Relaxed crystal structures

Fe5Pt3 (P4/mmm), relaxed in r2SCAN:
{"group": "P4/mmm", "cell": {"a": 2.773, "c": 13.974}, "sites": [["Fe", "1a", 0, 0, 0], ["Fe", "2h", 0.5, 0.5, 0.1097], ["Pt", "2g", 0, 0, 0.2354], ["Fe", "2h", 0.5, 0.5, 0.3686], ["Pt", "1b", 0, 0, 0.5]]}

V2Fe3Pt3 (P4/mmm), relaxed in r2SCAN:
{"group": "P4/mmm", "cell": {"a": 2.723, "c": 14.541}, "sites": [["Fe", "1a", 0, 0, 0], ["Fe", "2h", 0.5, 0.5, 0.1098], ["Pt", "2g", 0, 0, 0.2385], ["V", "2h", 0.5, 0.5, 0.3678], ["Pt", "1b", 0, 0, 0.5]]}
